Relaxed structures: TlAl2CAs

Biaxial strain was applied to TlAl2CAs in the (001) plane. Positive strain is tensile. Indices refer to the conventional cell of the ordered crystal (P4mm). The atoms and the rest of the lattice relaxed, so that the only stress is the imposed one.

TlAl2CAs (P4mm), unstable to distortion according to a learned potential, relaxed in PBEsol (Quantum ESPRESSO):
{"group": "P4mm", "cell": {"a": 3.844, "c": 6.823}, "sites": [["Al", "2c", 0, 0.5, 0.4357], ["As", "1a", 0, 0, 0.6711], ["C", "1b", 0.5, 0.5, 0.3328], ["Tl", "1b", 0.5, 0.5, 0.9422]]}

TlAl2CAs (P4mm), +1% biaxial strain in the (001) plane, relaxed in PBEsol (Quantum ESPRESSO):
{"group": "P4mm", "cell": {"a": 3.883, "c": 6.752}, "sites": [["Al", "2c", 0, 0.5, 0.4358], ["As", "1a", 0, 0, 0.6714], ["C", "1b", 0.5, 0.5, 0.3353], ["Tl", "1b", 0.5, 0.5, 0.9391]]}

TlAl2CAs (P4mm), +2% biaxial strain in the (001) plane, relaxed in PBEsol (Quantum ESPRESSO):
{"group": "P4mm", "cell": {"a": 3.921, "c": 6.675}, "sites": [["Al", "2c", 0, 0.5, 0.436], ["As", "1a", 0, 0, 0.672], ["C", "1b", 0.5, 0.5, 0.3379], ["Tl", "1b", 0.5, 0.5, 0.9357]]}

TlAl2CAs (P4mm), +3% biaxial strain in the (001) plane, relaxed in PBEsol (Quantum ESPRESSO):
{"group": "P4mm", "cell": {"a": 3.96, "c": 6.597}, "sites": [["Al", "2c", 0, 0.5, 0.4361], ["As", "1a", 0, 0, 0.6726], ["C", "1b", 0.5, 0.5, 0.3404], ["Tl", "1b", 0.5, 0.5, 0.9323]]}

TlAl2CAs (P4mm), +3% biaxial strain in the (001) plane, other dimensions held, relaxed in PBEsol (Quantum ESPRESSO):
{"group": "P4mm", "cell": {"a": 3.96, "c": 6.823}, "sites": [["Al", "2c", 0, 0.5, 0.4363], ["As", "1a", 0, 0, 0.6664], ["C", "1b", 0.5, 0.5, 0.341], ["Tl", "1b", 0.5, 0.5, 0.9374]]}
